Relaxed point defects in Ga4SnSb2Se (I-42m)

Each is one defect in a periodic cell, named by the atoms that it adds and removes. Nearby atoms may have rearranged, and its site needn't be the most stable one. Unless it was free, the lattice is the bulk crystal's, which may come from another functional.

Cr in place of one Ga atom (CrGa23Sb12Se6Sn6, charge +3, atomic moments summing to 2.1 μB), loosely relaxed in r2SCAN+rVV10:
48
Lattice="3.0159 -9.0477 -6.0405 3.0159 9.0477 -6.0405 9.0477 -3.0159 6.0405" pbc="T T T"
Sb 6.036 -2.998 -9.091
Ga 7.563 -4.511 -7.549
Ga 4.53 -1.51 -7.517
Ga 10.584 -1.471 -7.523
Ga 4.544 4.521 -7.537
Cr 7.279 1.251 -7.434
Sn 8.973 2.925 -6.198
Se 6.072 -5.991 -6.08
Sn 9.051 -2.996 -6.059
Se 5.995 6.029 -6.05
Se 5.944 -0.114 -5.906
Ga 7.543 -7.458 -4.596
Ga 4.616 -4.504 -4.617
Ga 10.64 -4.513 -4.585
Ga 10.572 1.462 -4.633
Ga 7.513 4.528 -4.644
Ga 7.541 -1.546 -4.479
Ga 13.595 -1.435 -4.534
Ga 4.496 1.483 -4.494
Ga 4.597 7.557 -4.523
Sb 9.081 -5.999 -3.067
Sb 6.043 3.021 -3.06
Sb 12.031 2.998 -3.055
Sb 9.022 6.002 -3.062
Sb 6.064 -8.94 -3.004
Sb 3.148 -5.994 -3.005
Sb 6.005 -3.033 -2.954
Sb 12.086 -2.982 -3.015
Sb 2.975 -0.01 -2.984
Sb 9.047 0.012 -3.023
Ga 10.549 -7.551 -1.499
Ga 7.6 -4.529 -1.457
Ga 10.508 -1.525 -1.472
Ga 7.532 1.531 -1.467
Ga 10.528 4.514 -1.473
Ga 4.469 -1.533 -1.428
Ga 1.51 1.564 -1.429
Se 9.094 -9.056 -0.03
Sn 12.036 -6.036 -0.01
Se 9.04 -3.032 0.004
Sn 0.01 -0.007 0.004
Sn 6.034 -0.018 -0.004
Sn 12.061 -0.018 -0.018
Se 9.047 3.015 -0.021
Ga 10.512 -4.492 1.503
Ga 7.571 -1.557 1.499
Ga 10.528 1.561 1.46
Sb 9.071 0 2.984

Cr in place of one Ga atom (CrGa23Sb12Se6Sn6, charge +1, atomic moments summing to 2.1 μB), loosely relaxed in r2SCAN+rVV10:
48
Lattice="3.0159 -9.0477 -6.0405 3.0159 9.0477 -6.0405 9.0477 -3.0159 6.0405" pbc="T T T"
Sb 6.045 -3.014 -9.07
Ga 7.539 -4.531 -7.535
Ga 4.54 -1.507 -7.544
Ga 10.56 -1.471 -7.529
Ga 4.545 4.519 -7.534
Cr 7.311 1.28 -7.422
Se 6.056 -6.005 -6.05
Sn 9.049 -3.014 -6.047
Se 6.003 6.026 -6.041
Se 5.955 -0.097 -5.907
Ga 7.564 -7.481 -4.601
Ga 4.592 -4.477 -4.617
Ga 10.609 -4.513 -4.593
Ga 13.6 -1.454 -4.556
Ga 10.568 1.47 -4.622
Ga 7.508 4.505 -4.624
Ga 7.548 -1.543 -4.51
Ga 4.486 1.488 -4.512
Ga 4.564 7.557 -4.541
Sb 9.025 6.011 -3.059
Sb 6.053 -8.94 -3.009
Sb 3.138 -6.002 -2.997
Sb 9.077 -6.005 -3.031
Sb 12.089 -2.989 -3.02
Sb 2.976 -0.01 -2.974
Sb 9.061 0.005 -3.02
Sb 6.03 3.011 -3.032
Sb 6.018 -3.024 -2.945
Ga 10.539 -7.564 -1.509
Ga 7.604 -4.502 -1.466
Ga 10.531 -1.536 -1.487
Ga 7.56 1.526 -1.491
Ga 1.514 1.556 -1.453
Ga 10.52 4.51 -1.469
Ga 4.466 -1.528 -1.447
Sn 5.981 -6.099 -0.133
Se 9.081 -9.051 -0.027
Sn 12.035 -6.029 -0.017
Se 9.046 -3.016 0.013
Sn 0.006 -0.003 0.002
Sn 6.036 -0.006 -0.015
Sn 12.059 -0.017 -0.006
Se 9.053 3.01 -0.008
Ga 10.536 -4.501 1.473
Ga 7.552 -1.524 1.473
Ga 10.548 1.527 1.456
Sb 9.023 -6.034 2.993
Sb 9.056 0.002 3.01

Cr in place of one Ga atom (CrGa23Sb12Se6Sn6, charge -1, atomic moments summing to 3.3 μB), loosely relaxed in r2SCAN+rVV10:
48
Lattice="3.0159 -9.0477 -6.0405 3.0159 9.0477 -6.0405 9.0477 -3.0159 6.0405" pbc="T T T"
Sb 6.063 -2.968 -9.059
Ga 10.52 -1.444 -7.575
Ga 4.595 4.512 -7.558
Ga 7.537 -4.524 -7.533
Ga 4.484 -1.531 -7.52
Cr 7.252 1.196 -7.439
Sn 8.979 2.87 -6.2
Se 6.047 -6.009 -6.067
Sn 9.04 -2.984 -6.047
Sn 15.052 -3.01 -6.011
Sn 3.043 3.022 -6.047
Se 6.048 6.01 -6.036
Se 5.878 -0.153 -5.862
Ga 7.589 4.481 -4.651
Ga 7.579 -7.48 -4.614
Ga 4.553 -4.522 -4.584
Ga 10.611 -4.486 -4.582
Ga 13.571 -1.416 -4.57
Ga 10.569 1.548 -4.612
Ga 4.603 7.579 -4.568
Ga 7.529 -1.518 -4.485
Ga 4.494 1.488 -4.499
Sb 6.036 -8.903 -3.05
Sb 3.104 -6.062 -3.036
Sb 9.079 -5.988 -3.039
Sb 6.045 -3.054 -2.968
Sb 12.093 -2.968 -3.014
Sb 2.988 -0.015 -2.963
Sb 9.087 0.022 -3.021
Sb 6.052 3.034 -3.034
Sb 12.071 3.018 -3.006
Ga 10.502 -7.581 -1.499
Ga 4.508 -1.549 -1.463
Ga 10.544 -1.515 -1.462
Ga 1.497 1.529 -1.45
Ga 7.57 1.528 -1.498
Ga 10.542 4.533 -1.483
Ga 7.56 -4.554 -1.417
Se 9.014 -9.047 -0.038
Sn 12.016 -6.073 -0.012
Se 9.061 -3.014 0.014
Sn 6.051 -0.004 -0.025
Se 9.059 3.029 -0.005
Ga 10.547 -4.511 1.481
Ga 7.572 -1.515 1.471
Ga 10.584 1.559 1.464
Sb 6.014 -3.019 2.987
Sb 9.068 0.021 3.01

Cr in place of one Ga atom (CrGa23Sb12Se6Sn6, charge -3, atomic moments summing to 3.2 μB), relaxed in r2SCAN+rVV10:
48
Lattice="3.0159 -9.0477 -6.0405 3.0159 9.0477 -6.0405 9.0477 -3.0159 6.0405" pbc="T T T"
Sn 6.022 0.024 -11.993
Sb 6.07 -2.965 -9.063
Sb 6.099 3.005 -8.998
Ga 10.563 -1.475 -7.612
Ga 4.57 4.556 -7.584
Ga 7.529 -4.534 -7.531
Ga 4.475 -1.542 -7.531
Cr 7.242 1.182 -7.426
Sn 8.949 2.883 -6.214
Se 6.04 -6.018 -6.051
Sn 9.058 -2.974 -6.073
Se 12.015 0.006 -6.069
Sn 3.066 3.045 -6.046
Se 5.869 -0.163 -5.864
Ga 7.624 4.504 -4.651
Ga 7.533 -7.535 -4.588
Ga 4.504 -4.55 -4.569
Ga 10.584 -4.503 -4.6
Ga 10.539 1.567 -4.629
Ga 4.647 7.565 -4.572
Ga 7.516 -1.527 -4.531
Ga 13.576 -1.374 -4.544
Ga 4.513 1.479 -4.524
Sb 6.034 -8.97 -2.998
Sb 9.061 -6.006 -3.045
Sb 6.048 -3.062 -2.993
Sb 12.088 -2.976 -3.028
Sb 2.993 -0.001 -2.963
Sb 9.079 0.014 -3.038
Sb 6.064 3.048 -3.044
Ga 10.486 -7.578 -1.487
Ga 4.535 -1.54 -1.479
Ga 10.561 -1.5 -1.471
Ga 7.568 1.524 -1.513
Ga 10.571 4.549 -1.452
Ga 7.547 -4.562 -1.427
Ga 1.489 1.514 -1.437
Sn 12.015 -6.07 -0.009
Se 3.055 -3.038 -0.02
Se 9.07 -2.998 -0.004
Sn 6.059 0.019 -0.015
Se 9.07 3.029 -0.007
Ga 10.541 -4.5 1.47
Ga 7.575 -1.513 1.463
Ga 10.578 1.544 1.47
Sb 9.035 -6 3.027
Sb 6.065 -3.022 3.017
Sb 9.065 0.021 3.031

Cr in place of one Ga atom (CrGa23Sb12Se6Sn6, charge -2, atomic moments summing to 3.8 μB), relaxed in r2SCAN+rVV10:
48
Lattice="3.0159 -9.0477 -6.0405 3.0159 9.0477 -6.0405 9.0477 -3.0159 6.0405" pbc="T T T"
Sn 6.011 0.009 -12.003
Sb 6.072 -2.96 -9.057
Ga 10.565 -1.472 -7.609
Ga 4.569 4.549 -7.586
Ga 7.532 -4.54 -7.53
Ga 4.485 -1.526 -7.518
Cr 7.228 1.164 -7.454
Sn 8.928 2.869 -6.231
Se 6.039 -6.019 -6.05
Sn 9.053 -2.983 -6.072
Se 12.019 0.002 -6.077
Sn 3.052 3.03 -6.055
Se 5.872 -0.158 -5.857
Ga 7.625 4.498 -4.651
Ga 7.554 -7.527 -4.591
Ga 4.514 -4.521 -4.572
Ga 10.602 -4.482 -4.578
Ga 10.536 1.569 -4.643
Ga 4.65 7.58 -4.562
Ga 7.518 -1.526 -4.521
Ga 13.594 -1.366 -4.546
Ga 4.507 1.476 -4.515
Sb 6.051 -8.959 -3.007
Sb 3.096 -6.028 -2.974
Sb 9.067 -5.998 -3.048
Sb 6.047 -3.058 -2.983
Sb 12.103 -2.958 -3.022
Sb 2.989 -0.003 -2.954
Sb 9.08 0.015 -3.045
Sb 6.06 3.039 -3.045
Ga 10.488 -7.577 -1.491
Ga 4.516 -1.554 -1.467
Ga 10.546 -1.505 -1.473
Ga 7.573 1.524 -1.508
Ga 10.567 4.537 -1.462
Ga 7.546 -4.566 -1.419
Ga 1.487 1.521 -1.429
Sn 12.006 -6.06 -0.017
Se 3.036 -3.048 -0.012
Se 9.064 -3.008 0
Sn 6.055 0 -0.024
Se 9.064 3.028 -0.003
Ga 10.543 -4.498 1.487
Ga 7.58 -1.513 1.472
Ga 10.592 1.556 1.474
Sb 9.029 -6.015 3.017
Sb 6.059 -3.027 3.011
Sb 9.069 0.024 3.023

Cr in place of one Ga atom (CrGa23Sb12Se6Sn6, atomic moments summing to 2.7 μB), relaxed in r2SCAN+rVV10:
48
Lattice="3.0159 -9.0477 -6.0405 3.0159 9.0477 -6.0405 9.0477 -3.0159 6.0405" pbc="T T T"
Sb 6.059 -2.996 -9.062
Ga 10.543 -1.463 -7.551
Ga 7.539 -4.517 -7.515
Ga 4.534 -1.502 -7.531
Ga 4.554 4.511 -7.544
Cr 7.243 1.218 -7.443
Sn 8.961 2.906 -6.193
Se 6.053 -6.007 -6.058
Sn 9.057 -2.995 -6.035
Sn 15.065 -3.007 -6.022
Sn 3.029 3.003 -6.036
Se 6.018 6.028 -6.044
Se 5.925 -0.123 -5.835
Ga 7.575 -7.48 -4.61
Ga 4.586 -4.482 -4.61
Ga 10.627 -4.502 -4.588
Ga 10.543 1.482 -4.637
Ga 7.524 4.491 -4.635
Ga 7.552 -1.538 -4.478
Ga 13.597 -1.432 -4.541
Ga 4.483 1.49 -4.481
Ga 4.577 7.572 -4.55
Sb 6.053 -8.913 -3.028
Sb 3.15 -5.997 -3.019
Sb 9.082 -5.991 -3.047
Sb 6.039 -3.031 -2.967
Sb 12.093 -2.97 -3.011
Sb 2.966 -0.018 -2.964
Sb 9.079 0.006 -3.007
Sb 6.034 3.028 -3.013
Ga 10.529 -7.56 -1.518
Ga 7.555 -4.549 -1.461
Ga 4.494 -1.535 -1.464
Ga 10.535 -1.534 -1.455
Ga 7.569 1.529 -1.493
Ga 10.549 4.517 -1.486
Ga 1.506 1.546 -1.448
Se 9.068 -9.048 -0.038
Sn 12.04 -6.04 -0.028
Se 9.03 -3.031 0.004
Sn 6.043 -0.003 -0.024
Se 9.066 3.02 -0.013
Ga 10.541 -4.505 1.459
Ga 7.555 -1.522 1.467
Ga 10.563 1.54 1.459
Sb 9.03 -6.047 2.975
Sb 6.012 -3.037 2.978
Sb 9.06 0.007 3.007
